Relaxed structures from a DFT study of interstitial H in amorphous In-Ga oxide (In:Ga = 1:5)

They can include metastable forms and reference structures, such as a clean host or a free molecule. Learned potentials proposed many of the starting structures, and made any amorphous part.

A periodic cell (Ga60HIn12O108, charge +1), relaxed in HSE06:
181
Lattice="12.9607 0 0 0 12.9607 0 0 0 12.9607" pbc="T T T"
O 12.894 2.267 0.23
O 3.269 4.981 0.228
O 4.916 11.851 0.16
Ga 5.47 0.99 0.341
Ga 11.952 3.873 0.413
O 10.582 9.803 0.521
Ga 4.491 6.295 0.747
O 5.227 2.884 0.916
O 7.848 10.851 0.903
Ga 3.119 12.3 0.929
O 0.546 4.953 0.975
O 10.849 6.8 0.99
Ga 8.619 12.676 1.003
O 7.883 7.311 1.125
O 3.473 7.771 1.093
Ga 9.366 2.949 1.235
Ga 11.615 11.857 1.169
O 7.877 4.008 1.331
O 5.594 9.414 1.291
O 1.033 7.95 1.366
In 12.089 8.592 1.419
O 2.318 2.671 1.585
Ga 6.145 11.236 1.591
O 2.658 10.599 1.714
O 6.851 0.079 1.811
O 4.282 0.585 1.768
Ga 0.574 1.542 1.828
O 5.819 5.618 1.815
O 1.623 12.935 1.89
O 8.965 1.366 1.965
O 10.747 4.06 1.955
O 12.669 10.586 1.981
O 12.027 0.449 2.246
Ga 6.147 3.853 2.243
O 9.982 11.809 2.189
Ga 1.543 4.195 2.285
Ga 4.08 9.52 2.3
In 9.335 9.807 2.282
Ga 10.383 5.842 2.464
Ga 3.708 2.112 2.591
Ga 1.18 11.322 2.723
Ga 2.04 7.351 2.797
Ga 7.404 7.217 2.907
O 2.558 5.543 3.025
O 0.358 2.997 3.103
O 5.012 11.113 3.077
O 10.917 8.535 3.173
Ga 7.528 1.06 3.301
O 7.777 9.06 3.357
O 4.489 3.578 3.463
O 8.861 6.143 3.53
O 6.883 2.793 3.648
O 3.372 8.456 3.578
In 10.771 0.114 3.835
O 11.674 5.781 3.758
O 6.067 7.136 4.147
O 0.793 7.517 4.14
O 3.418 1.111 4.166
Ga 4.612 12.54 4.209
In 11.826 3.694 4.315
O 8.88 0.656 4.445
Ga 3.683 4.989 4.464
Ga 11.802 7.524 4.513
O 0.857 11.384 4.52
O 6.256 0.309 4.705
O 9.876 3.836 5.009
Ga 7.134 9.419 5.067
O 11.407 1.602 5.218
O 10.89 11.426 5.169
Ga 6.053 3.06 5.3
Ga 9.463 5.582 5.269
Ga 4.045 8.235 5.291
O 2.538 3.897 5.548
O 5.412 4.815 5.584
O 3.497 6.466 5.601
Ga 12.456 10.549 5.559
O 3.799 11.741 5.601
Ga 3.116 2.151 5.667
O 5.393 9.417 5.717
O 7.913 10.956 5.654
Ga 6.642 6.545 5.756
O 10.649 6.819 5.945
Ga 1.288 7.855 5.905
O 12.48 8.743 5.859
In 9.264 1.979 5.992
O 7.872 7.998 5.997
O 12.784 3.738 6.211
Ga 7.074 12.52 6.218
O 2.667 8.942 6.344
In 1.929 12.149 6.271
O 4.804 2.218 6.434
O 7.995 5.474 6.427
O 7.405 2.766 6.573
Ga 9.616 11.46 6.573
O 2.047 1.203 6.758
O 0.641 6.383 6.818
Ga 12.05 2.203 6.881
Ga 1.327 4.639 6.949
O 8.661 0.079 6.998
O 0.341 11.075 7.109
Ga 4.448 5.542 7.157
O 5.569 6.999 7.213
O 9.804 9.683 7.298
In 4.437 10.582 7.271
Ga 8.72 8.27 7.56
O 5.912 12.131 7.639
O 10.396 2.48 7.656
Ga 7.5 4.227 7.694
In 11.73 6.984 7.728
O 12.838 1.008 7.989
O 2.946 5.088 8.041
O 10.889 11.743 8.036
O 2.722 11.387 8.142
Ga 5.017 2.57 8.255
O 5.708 4.315 8.277
Ga 1.563 1.714 8.532
O 1.011 3.569 8.58
O 9.665 7.09 8.62
Ga 1.258 10.366 8.571
O 7.433 9.017 8.731
Ga 10.897 10.062 8.745
Ga 5.917 7.851 8.83
O 12.183 8.803 8.766
O 4.758 9.352 8.941
O 3.371 2.369 9.034
O 8.78 4.303 9.025
Ga 12.106 12.67 9.008
O 1.793 8.77 9.327
O 6.151 1.65 9.378
Ga 9.98 2.838 9.389
Ga 6.131 12.746 9.361
O 12.483 6.085 9.454
Ga 2.746 4.096 9.607
O 6.955 6.449 9.67
Ga 8.728 6.021 9.79
O 4.474 6.935 9.791
O 0.189 11.32 9.851
Ga 3.468 8.462 9.963
O 7.729 11.965 10.017
O 1.507 0.838 10.13
Ga 12.753 4.388 10.127
O 10.9 0.378 10.208
O 11.589 2.997 10.203
Ga 7.937 10.062 10.155
O 8.712 1.839 10.284
O 9.888 10.324 10.287
O 4.549 12.346 10.302
In 0.197 7.93 10.46
Ga 5.552 5.552 10.59
Ga 9.127 0.048 10.698
Ga 3.115 0.551 10.835
O 4.209 4.266 10.803
Ga 7.061 2.419 10.926
O 1.482 4.292 10.979
O 6.762 4.179 11.376
O 6.224 10.252 11.392
O 11.315 7.949 11.492
O 8.328 8.81 11.54
O 9.142 5.882 11.578
O 3.536 9.326 11.633
Ga 4.375 10.962 11.552
O 1.701 7.076 11.71
Ga 0.734 11.355 11.66
Ga 10.094 9.276 11.81
In 11.52 1.307 11.942
O 12.072 5.067 11.911
H 6.667 10.915 11.948
O 6.839 1.082 12.134
O 3.922 1.613 12.098
O 0.729 9.566 12.076
O 2.509 12.031 12.053
Ga 10.81 6.333 12.175
O 5.76 6.634 12.285
Ga 1.541 5.409 12.446
Ga 4.027 3.414 12.49
O 12.417 12.345 12.544
O 9.627 12.873 12.462
O 10.359 2.901 12.679
Ga 2.131 8.538 12.85
In 6.747 8.555 12.827
In 7.527 5.491 12.939

A periodic cell (Ga60HIn12O108, charge -1), relaxed in r2SCAN:
181
Lattice="12.9607 0 0 0 12.9607 0 0 0 12.9607" pbc="T T T"
O 4.915 11.896 0.1
O 12.854 2.321 0.24
O 3.257 5.005 0.242
Ga 5.432 0.976 0.303
Ga 11.934 3.957 0.461
O 10.562 9.914 0.539
Ga 8.546 0.056 0.842
Ga 4.513 6.302 0.765
O 7.75 10.635 0.804
O 10.825 6.826 0.904
Ga 3.094 12.286 0.918
O 5.193 2.907 0.97
O 0.552 4.998 1.024
O 7.836 7.296 1.127
O 3.394 7.697 1.124
O 5.369 9.468 1.122
Ga 11.467 11.831 1.099
Ga 9.347 3.174 1.298
O 7.811 4.162 1.336
O 1.004 8.043 1.417
In 12.02 8.625 1.444
O 2.376 2.704 1.478
Ga 6.113 11.209 1.508
O 2.589 10.6 1.717
O 4.288 0.571 1.763
Ga 0.539 1.522 1.802
O 6.894 12.957 1.808
O 8.813 1.587 1.918
O 1.624 12.956 1.927
O 10.751 4.202 1.992
O 5.738 5.722 2.038
O 9.815 12.073 1.986
O 12.527 10.632 2.071
O 12.008 0.442 2.224
Ga 6.145 3.914 2.264
Ga 1.57 4.179 2.285
Ga 4.051 9.59 2.349
In 9.095 10.01 2.302
Ga 3.728 2.134 2.553
Ga 10.498 6.135 2.587
Ga 2.108 7.338 2.743
Ga 1.099 11.345 2.718
Ga 7.217 7.12 2.894
O 2.607 5.511 3.022
O 5.001 11.142 3.043
O 0.434 2.928 3.102
O 11.086 7.969 3.181
O 7.403 9.002 3.239
Ga 7.507 1.069 3.287
O 4.495 3.551 3.532
O 8.812 6.163 3.568
O 3.42 8.454 3.588
O 6.893 2.819 3.656
In 10.756 0.035 3.795
O 11.824 5.603 3.821
H 9.928 10.021 3.784
O 3.393 1.126 4.131
O 0.976 7.421 4.206
Ga 4.579 12.555 4.181
In 11.806 3.586 4.273
O 5.916 7.101 4.297
O 8.877 0.639 4.4
Ga 3.687 4.996 4.495
O 0.845 11.328 4.533
Ga 12.056 7.307 4.612
O 6.236 0.316 4.681
O 9.837 3.789 4.999
Ga 7.164 9.423 5.007
O 11.407 1.556 5.191
Ga 4.244 8.155 5.226
Ga 6.021 3.053 5.293
Ga 9.473 5.554 5.263
O 10.965 11.479 5.259
Ga 3.119 2.149 5.647
O 2.537 3.895 5.568
O 5.387 4.803 5.641
O 3.443 6.472 5.649
Ga 12.467 10.456 5.588
O 7.936 10.958 5.63
O 3.755 11.747 5.562
O 5.458 9.461 5.71
Ga 6.69 6.557 5.835
Ga 1.546 7.737 5.947
O 12.6 8.655 5.915
In 9.244 1.955 5.973
O 10.727 6.72 5.956
O 7.926 8.006 5.96
O 12.791 3.689 6.199
Ga 7.036 12.491 6.199
O 2.854 8.93 6.346
In 1.885 12.157 6.267
O 4.802 2.178 6.439
O 8.021 5.464 6.468
O 7.379 2.742 6.579
Ga 9.616 11.473 6.577
O 2.041 1.214 6.738
O 0.685 6.354 6.834
Ga 12.053 2.162 6.859
O 8.618 0.081 6.989
Ga 1.317 4.597 6.96
O 0.292 11.076 7.142
Ga 4.458 5.542 7.209
In 4.355 10.508 7.216
O 5.579 7.007 7.261
O 9.837 9.695 7.295
O 10.402 2.424 7.646
Ga 8.71 8.31 7.56
O 5.846 12.117 7.594
Ga 7.501 4.195 7.705
In 11.773 7.06 7.722
O 12.87 0.991 7.974
O 2.944 5.099 8.075
O 2.687 11.403 8.137
O 10.818 11.798 8.095
Ga 5.032 2.546 8.262
O 5.718 4.297 8.313
Ga 1.591 1.714 8.528
O 0.999 3.567 8.604
O 9.681 7.128 8.6
Ga 1.234 10.363 8.591
O 7.428 9.028 8.718
O 12.17 8.881 8.8
Ga 10.843 10.108 8.805
Ga 5.913 7.877 8.9
O 4.701 9.332 8.917
O 3.369 2.39 8.995
O 8.809 4.297 8.999
Ga 12.137 12.669 9.002
O 1.789 8.749 9.302
Ga 6.095 12.696 9.323
O 6.123 1.605 9.425
Ga 9.988 2.822 9.373
O 12.487 6.122 9.464
Ga 2.766 4.096 9.634
Ga 8.742 6.036 9.737
O 6.957 6.444 9.699
O 4.465 6.924 9.837
O 0.182 11.327 9.874
Ga 3.457 8.463 10.009
O 7.684 11.941 9.979
O 1.542 0.828 10.117
Ga 12.767 4.413 10.128
O 10.944 0.438 10.175
O 8.716 1.779 10.218
O 11.572 3.04 10.226
Ga 7.805 10.022 10.256
O 9.853 10.47 10.349
O 4.561 12.264 10.327
In 0.201 7.977 10.484
Ga 9.185 12.9 10.546
Ga 5.55 5.522 10.631
O 4.218 4.22 10.838
Ga 3.116 0.444 10.876
Ga 7.108 2.377 10.94
O 1.497 4.3 11.001
O 6.193 9.88 11.229
O 6.822 4.145 11.338
O 9.222 5.818 11.493
O 11.319 8.014 11.466
O 8.442 8.678 11.491
Ga 4.655 10.808 11.54
O 3.448 9.385 11.646
O 1.695 7.116 11.736
Ga 0.694 11.396 11.695
Ga 10.108 9.348 11.825
O 12.147 5.116 11.917
In 11.44 1.377 11.958
O 3.972 1.596 12.067
Ga 10.845 6.371 12.111
O 0.676 9.604 12.111
O 2.39 12.126 12.124
O 6.95 1.133 12.287
O 5.754 6.53 12.316
O 9.606 12.934 12.348
Ga 3.946 3.398 12.548
Ga 1.52 5.445 12.463
O 12.352 12.384 12.541
O 10.315 3.011 12.712
In 7.607 5.567 12.833
Ga 2.106 8.592 12.891
In 6.881 8.729 12.889

A periodic cell (Ga60HIn12O108, charge -1), relaxed in HSE06:
181
Lattice="12.9607 0 0 0 12.9607 0 0 0 12.9607" pbc="T T T"
O 4.907 11.906 0.107
O 12.816 2.309 0.243
O 3.265 4.968 0.218
Ga 5.42 0.998 0.292
Ga 11.909 3.952 0.426
O 10.586 9.938 0.54
Ga 8.548 0.108 0.845
Ga 4.5 6.28 0.771
O 7.731 10.626 0.833
O 5.196 2.915 0.925
O 10.818 6.896 0.905
Ga 3.083 12.301 0.931
O 0.545 4.984 0.98
O 7.788 7.283 1.128
O 3.369 7.663 1.104
O 5.35 9.487 1.137
Ga 11.466 11.827 1.113
Ga 9.324 3.202 1.275
O 7.778 4.167 1.328
O 1 8.076 1.429
O 2.308 2.677 1.538
In 12.02 8.651 1.485
Ga 6.103 11.236 1.51
O 4.279 0.592 1.741
O 6.904 0.01 1.812
Ga 0.525 1.534 1.808
O 2.596 10.636 1.76
O 1.617 0.012 1.938
O 8.805 1.622 1.923
O 10.712 4.272 1.908
O 5.701 5.706 2.049
O 9.809 12.106 1.979
O 12.536 10.645 2.086
O 12.018 0.424 2.252
Ga 6.107 3.906 2.256
Ga 1.52 4.184 2.281
In 9.091 10.056 2.301
Ga 4.053 9.633 2.38
Ga 3.685 2.116 2.564
Ga 10.514 6.145 2.571
Ga 2.113 7.342 2.731
Ga 1.096 11.374 2.735
Ga 7.252 7.131 2.91
O 2.57 5.503 3.011
O 0.36 2.954 3.089
O 5.012 11.17 3.054
O 11.116 7.951 3.201
Ga 7.512 1.076 3.293
O 7.452 9.006 3.263
O 4.462 3.547 3.484
O 8.837 6.173 3.567
O 3.44 8.444 3.57
O 6.852 2.804 3.65
H 10.032 10.01 3.705
In 10.764 0.036 3.81
O 11.817 5.581 3.816
O 3.417 1.112 4.149
O 0.988 7.409 4.204
Ga 4.603 12.557 4.219
In 11.812 3.59 4.327
O 5.96 7.104 4.297
O 8.894 0.659 4.392
Ga 3.674 4.973 4.464
O 0.856 11.342 4.548
Ga 12.074 7.28 4.619
O 6.262 0.299 4.702
O 9.845 3.784 5.001
Ga 7.174 9.409 5.024
O 11.407 1.549 5.216
Ga 4.245 8.138 5.214
Ga 6.045 3.045 5.309
Ga 9.488 5.553 5.253
O 10.972 11.468 5.254
O 2.542 3.879 5.565
O 5.391 4.78 5.61
O 3.475 6.448 5.616
Ga 12.484 10.462 5.592
O 7.953 10.944 5.633
O 3.765 11.733 5.575
Ga 3.133 2.14 5.662
O 5.46 9.441 5.705
Ga 6.705 6.559 5.841
Ga 1.527 7.755 5.942
O 12.618 8.66 5.899
In 9.259 1.947 5.976
O 10.757 6.693 5.964
O 7.93 8.006 5.995
O 12.8 3.676 6.218
Ga 7.058 12.471 6.213
O 2.866 8.902 6.335
In 1.903 12.148 6.277
O 4.819 2.168 6.438
O 8.028 5.45 6.445
O 7.404 2.737 6.577
Ga 9.635 11.46 6.579
O 2.048 1.198 6.738
O 0.684 6.354 6.821
Ga 12.052 2.155 6.881
O 8.644 0.067 6.976
Ga 1.326 4.603 6.956
O 0.319 11.067 7.141
Ga 4.462 5.52 7.164
In 4.367 10.491 7.21
O 5.584 6.982 7.259
O 9.831 9.694 7.316
O 10.399 2.428 7.649
Ga 8.708 8.313 7.593
O 5.867 12.093 7.601
Ga 7.513 4.196 7.695
In 11.773 7.05 7.73
O 12.875 0.994 7.99
O 2.95 5.113 8.05
O 2.705 11.383 8.128
O 10.851 11.781 8.088
Ga 5.041 2.543 8.262
O 5.729 4.283 8.275
Ga 1.603 1.716 8.523
O 1.012 3.569 8.594
O 9.673 7.108 8.601
Ga 1.245 10.376 8.605
O 12.165 8.865 8.795
O 7.428 9.01 8.754
Ga 10.85 10.102 8.813
Ga 5.906 7.864 8.893
O 4.707 9.325 8.902
O 3.371 2.417 8.962
O 8.805 4.298 9.001
Ga 12.136 12.673 9.013
O 1.787 8.762 9.315
Ga 6.087 12.679 9.329
O 6.112 1.588 9.427
Ga 9.983 2.826 9.373
O 12.501 6.124 9.452
Ga 2.748 4.107 9.601
Ga 8.733 6.029 9.748
O 6.951 6.432 9.692
O 4.467 6.945 9.848
O 0.191 11.338 9.88
Ga 3.46 8.482 10.004
O 7.679 11.934 9.991
O 1.576 0.82 10.099
Ga 12.748 4.425 10.137
O 10.934 0.43 10.181
O 8.707 1.78 10.204
O 11.569 3.042 10.211
Ga 7.802 10.018 10.282
O 9.856 10.46 10.344
O 4.562 12.246 10.34
In 0.196 7.973 10.48
Ga 9.168 12.91 10.548
Ga 5.543 5.54 10.629
O 4.211 4.24 10.79
Ga 3.121 0.426 10.888
Ga 7.103 2.37 10.934
O 1.484 4.319 10.977
O 6.799 4.132 11.335
O 6.191 9.875 11.256
O 11.304 8.018 11.434
O 9.192 5.844 11.513
O 8.445 8.719 11.541
O 3.441 9.389 11.645
Ga 4.657 10.8 11.565
O 1.668 7.107 11.739
Ga 0.687 11.393 11.707
Ga 10.125 9.365 11.834
O 12.085 5.116 11.902
In 11.419 1.357 11.966
O 3.978 1.606 12.041
Ga 10.821 6.4 12.127
O 0.683 9.602 12.098
O 2.376 12.136 12.143
O 6.945 1.138 12.288
O 5.735 6.5 12.319
O 9.586 12.943 12.344
Ga 4.011 3.413 12.479
Ga 1.549 5.429 12.453
O 12.341 12.378 12.549
O 10.292 2.977 12.701
In 7.575 5.563 12.834
Ga 2.095 8.573 12.883
In 6.883 8.755 12.927

A periodic cell (Ga60HIn12O108, charge -1), relaxed in r2SCAN:
181
Lattice="12.9607 0 0 0 12.9607 0 0 0 12.9607" pbc="T T T"
Ga 2.03 8.683 0.004
O 4.871 11.848 0.074
O 0.003 2.358 0.182
O 3.256 5.084 0.227
Ga 5.443 0.969 0.302
Ga 11.975 3.931 0.444
O 10.626 10.034 0.388
O 7.695 10.862 0.706
Ga 4.475 6.349 0.811
Ga 3.053 12.307 0.846
Ga 11.331 11.868 0.903
Ga 8.447 12.795 0.85
O 5.271 2.886 0.974
O 0.559 5.01 1.028
O 10.854 6.877 1.101
O 7.803 7.38 1.119
Ga 9.353 3.002 1.225
O 3.369 7.78 1.162
O 5.482 9.401 1.239
O 2.556 2.807 1.359
O 7.923 4.153 1.392
O 0.931 8.121 1.546
Ga 6.024 11.218 1.503
O 2.558 10.579 1.595
O 4.225 0.566 1.695
O 6.764 0.022 1.825
O 8.767 1.446 1.841
Ga 0.413 1.471 1.762
In 11.931 8.784 1.755
O 1.582 0.033 1.895
O 5.793 5.691 1.95
O 12.515 10.805 1.887
O 10.766 4.054 2.003
In 9.002 9.906 2.037
O 11.796 0.544 2.065
O 9.758 11.883 2.098
Ga 1.658 4.181 2.211
Ga 6.189 3.893 2.278
Ga 3.992 9.527 2.286
Ga 10.331 5.837 2.512
Ga 3.768 2.118 2.551
H 10.034 8.634 2.597
Ga 1.092 11.338 2.634
Ga 2.04 7.34 2.839
Ga 7.258 7.24 2.897
O 0.492 2.928 3.018
O 2.686 5.517 2.977
O 4.887 11.125 3.016
Ga 7.484 1.032 3.275
O 7.497 9.112 3.309
O 4.538 3.544 3.532
O 8.826 6.217 3.581
O 3.363 8.48 3.622
O 6.931 2.8 3.669
O 11.709 5.759 3.729
In 10.754 12.933 3.759
O 11.882 8.909 3.882
O 3.422 1.112 4.111
In 11.87 3.626 4.224
Ga 4.556 12.5 4.214
O 5.965 7.139 4.261
O 8.889 0.658 4.358
O 1.064 7.12 4.386
O 0.842 11.241 4.428
Ga 3.698 4.971 4.497
O 6.222 0.27 4.688
Ga 12.158 7.292 4.74
O 9.904 3.828 4.948
O 11.419 1.552 5.125
Ga 7.155 9.438 5.079
O 10.911 11.355 5.126
Ga 4.231 8.172 5.237
Ga 6.054 3.052 5.305
Ga 9.516 5.574 5.299
Ga 12.414 10.155 5.299
O 2.564 3.834 5.536
O 5.452 4.811 5.631
O 7.951 10.967 5.643
O 3.689 11.76 5.601
Ga 3.148 2.083 5.657
O 3.514 6.435 5.675
O 5.44 9.481 5.725
Ga 6.704 6.541 5.816
In 9.265 1.964 5.921
O 10.784 6.693 6
O 7.936 7.997 5.977
O 12.836 3.648 6.137
Ga 1.614 7.597 6.12
O 12.786 8.444 6.228
In 1.746 12.076 6.221
Ga 7.043 12.493 6.22
O 2.894 8.857 6.409
O 4.825 2.192 6.46
O 8.055 5.462 6.469
Ga 9.65 11.466 6.508
O 7.425 2.76 6.574
O 2.058 1.148 6.737
Ga 12.047 2.145 6.803
O 8.646 0.099 6.942
O 0.156 10.927 6.949
Ga 1.385 4.485 6.971
O 0.787 6.208 7.017
Ga 4.518 5.519 7.226
O 9.865 9.658 7.245
In 4.276 10.521 7.243
O 5.631 6.988 7.276
O 10.409 2.465 7.615
Ga 8.722 8.297 7.59
O 5.845 12.112 7.605
Ga 7.547 4.196 7.725
In 11.85 7.092 7.767
O 12.851 0.962 7.916
O 10.778 11.823 8.04
O 3.052 4.92 8.066
O 2.519 11.312 8.094
Ga 5.027 2.555 8.29
O 5.765 4.288 8.339
Ga 1.575 1.653 8.511
Ga 1.039 10.231 8.462
O 1.035 3.506 8.609
O 9.685 7.127 8.648
O 7.423 9.037 8.719
Ga 10.829 10.139 8.75
Ga 5.906 7.884 8.912
O 12.177 8.945 8.879
O 4.674 9.327 8.918
O 8.827 4.313 9.05
Ga 12.079 12.681 8.965
O 3.391 2.27 9.078
O 1.748 8.691 9.281
Ga 6.101 12.721 9.323
O 6.163 1.628 9.417
Ga 9.994 2.805 9.364
O 12.467 6.165 9.532
Ga 2.767 4.019 9.674
Ga 8.747 6.056 9.818
O 6.952 6.467 9.77
O 4.445 6.917 9.829
O 0.125 11.337 9.79
Ga 3.414 8.463 9.999
O 7.679 11.978 10.014
O 10.896 0.47 10.139
O 1.473 0.846 10.142
O 11.598 3.049 10.202
Ga 12.741 4.466 10.157
Ga 7.786 10.062 10.246
O 8.731 1.813 10.292
O 9.822 10.47 10.28
O 4.53 12.3 10.269
Ga 5.511 5.513 10.643
In 0.183 8.02 10.56
Ga 9.166 12.93 10.638
Ga 3.113 0.525 10.823
O 4.191 4.194 10.898
Ga 7.088 2.392 10.961
O 1.466 4.351 11.004
O 6.133 9.907 11.17
O 6.804 4.164 11.385
O 11.276 7.992 11.497
O 8.402 8.758 11.526
Ga 4.578 10.841 11.47
O 9.188 5.873 11.611
Ga 0.699 11.446 11.589
O 3.439 9.372 11.651
O 1.653 7.177 11.83
Ga 10.114 9.373 11.751
In 11.572 1.415 11.858
O 12.076 5.142 11.964
O 2.402 12.141 12.045
O 3.982 1.602 12.063
O 0.676 9.665 12.062
O 6.941 1.082 12.246
Ga 10.812 6.422 12.265
O 5.715 6.599 12.328
O 9.66 12.831 12.434
Ga 1.525 5.489 12.471
O 12.402 12.476 12.455
O 10.384 2.956 12.692
Ga 3.866 3.37 12.68
In 6.703 8.626 12.734
In 7.534 5.555 12.91

A periodic cell (Ga60HIn12O108, charge -1), relaxed in HSE06:
181
Lattice="12.9607 0 0 0 12.9607 0 0 0 12.9607" pbc="T T T"
O 4.868 11.85 0.075
O 12.91 2.329 0.187
O 3.225 5.066 0.214
Ga 5.431 0.987 0.288
Ga 11.949 3.918 0.417
O 10.66 10.044 0.401
Ga 4.45 6.331 0.791
O 7.724 10.907 0.751
O 5.245 2.878 0.939
Ga 3.054 12.306 0.855
Ga 8.474 12.797 0.878
O 0.54 4.985 0.991
Ga 11.387 11.854 0.958
O 10.879 6.893 1.104
O 7.778 7.352 1.135
O 3.38 7.786 1.138
Ga 9.334 3.011 1.228
O 5.507 9.428 1.236
O 2.518 2.79 1.364
O 7.887 4.124 1.391
O 0.943 8.112 1.541
Ga 6.036 11.249 1.5
O 2.582 10.599 1.633
O 4.223 0.57 1.68
O 6.768 0.058 1.819
Ga 0.421 1.478 1.767
In 11.951 8.779 1.763
O 1.589 0.04 1.907
O 8.794 1.446 1.862
O 5.744 5.634 1.887
O 12.57 10.776 1.893
O 10.753 4.07 1.973
In 9.035 9.939 2.048
O 11.838 0.509 2.114
O 9.8 11.892 2.112
Ga 1.636 4.184 2.189
Ga 6.139 3.871 2.263
Ga 4.019 9.54 2.281
Ga 3.732 2.099 2.546
Ga 10.39 5.84 2.512
H 10.02 8.615 2.554
Ga 1.12 11.35 2.659
Ga 2.051 7.349 2.836
Ga 7.369 7.287 2.934
O 0.473 2.94 3.014
O 2.643 5.516 2.976
O 4.914 11.136 3.017
Ga 7.488 1.038 3.281
O 7.56 9.143 3.342
O 4.497 3.538 3.493
O 8.899 6.236 3.583
O 3.4 8.467 3.597
O 6.886 2.785 3.66
O 11.756 5.745 3.732
In 10.759 12.949 3.788
O 11.86 8.904 3.882
O 3.438 1.096 4.115
In 11.89 3.627 4.249
O 6.045 7.11 4.224
Ga 4.578 12.494 4.229
O 8.896 0.676 4.363
O 1.071 7.177 4.381
O 0.849 11.239 4.443
Ga 3.686 4.956 4.474
O 6.243 0.25 4.7
Ga 12.163 7.295 4.741
O 9.927 3.827 4.945
O 11.422 1.555 5.144
Ga 7.167 9.439 5.104
O 10.914 11.361 5.137
Ga 4.211 8.173 5.236
Ga 6.068 3.05 5.313
Ga 9.534 5.568 5.298
Ga 12.413 10.16 5.302
O 2.578 3.826 5.547
O 5.447 4.794 5.606
O 3.54 6.428 5.637
O 3.698 11.74 5.599
Ga 3.153 2.073 5.655
O 5.441 9.453 5.721
O 7.953 10.962 5.682
Ga 6.712 6.545 5.811
In 9.279 1.968 5.926
O 10.806 6.673 6.003
O 7.934 8.002 6.009
O 12.849 3.639 6.139
Ga 1.591 7.62 6.121
O 12.77 8.452 6.227
In 1.763 12.062 6.225
Ga 7.058 12.494 6.238
O 4.835 2.177 6.442
O 8.056 5.452 6.438
O 2.891 8.847 6.406
Ga 9.661 11.463 6.526
O 7.443 2.764 6.565
O 2.057 1.131 6.723
Ga 12.05 2.15 6.819
O 8.665 0.101 6.938
O 0.179 10.921 6.95
Ga 1.389 4.495 6.968
O 0.776 6.214 6.989
Ga 4.518 5.503 7.19
In 4.288 10.518 7.238
O 5.633 6.968 7.267
O 9.857 9.662 7.272
O 10.409 2.479 7.614
Ga 8.718 8.303 7.62
O 5.852 12.108 7.613
Ga 7.549 4.206 7.71
In 11.846 7.095 7.767
O 12.85 0.974 7.933
O 10.802 11.812 8.045
O 3.044 4.967 8.057
O 2.536 11.3 8.084
Ga 5.031 2.55 8.268
O 5.766 4.276 8.298
Ga 1.591 1.66 8.497
Ga 1.046 10.251 8.475
O 1.04 3.51 8.591
O 9.672 7.112 8.653
O 7.424 9.022 8.758
Ga 10.832 10.137 8.766
Ga 5.899 7.873 8.902
O 12.17 8.935 8.882
O 4.678 9.321 8.898
O 3.388 2.317 9.026
O 8.816 4.323 9.043
Ga 12.073 12.697 8.983
O 1.74 8.708 9.29
Ga 6.089 12.713 9.333
O 6.143 1.619 9.408
Ga 9.985 2.822 9.359
O 12.473 6.167 9.517
Ga 2.76 4.037 9.648
Ga 8.73 6.052 9.833
O 6.939 6.457 9.757
O 4.444 6.937 9.837
O 0.124 11.348 9.8
Ga 3.413 8.479 9.985
O 7.669 11.973 10.023
O 10.872 0.471 10.148
O 1.511 0.831 10.108
O 11.58 3.056 10.199
Ga 12.719 4.469 10.155
O 8.706 1.835 10.265
Ga 7.79 10.057 10.275
O 9.816 10.444 10.285
O 4.527 12.28 10.284
Ga 9.123 0.008 10.641
Ga 5.5 5.53 10.649
In 0.172 8.015 10.553
Ga 3.105 0.487 10.843
Ga 7.063 2.408 10.944
O 4.175 4.213 10.886
O 1.449 4.357 10.977
O 6.137 9.891 11.194
O 6.785 4.175 11.379
O 11.267 7.991 11.494
Ga 4.592 10.826 11.488
O 9.151 5.897 11.634
O 8.403 8.796 11.591
O 3.432 9.377 11.638
Ga 0.684 11.433 11.605
O 1.627 7.166 11.822
Ga 10.126 9.384 11.772
In 11.504 1.384 11.89
O 3.96 1.602 12.047
O 12.033 5.14 11.952
O 0.681 9.652 12.057
O 2.376 12.141 12.069
O 6.908 1.101 12.213
Ga 10.789 6.432 12.27
O 5.707 6.607 12.322
Ga 1.51 5.475 12.45
O 9.628 12.881 12.422
O 12.379 12.46 12.464
O 10.352 2.948 12.689
Ga 3.857 3.368 12.653
In 6.691 8.596 12.748
In 7.494 5.536 12.938
Ga 2.029 8.656 12.948
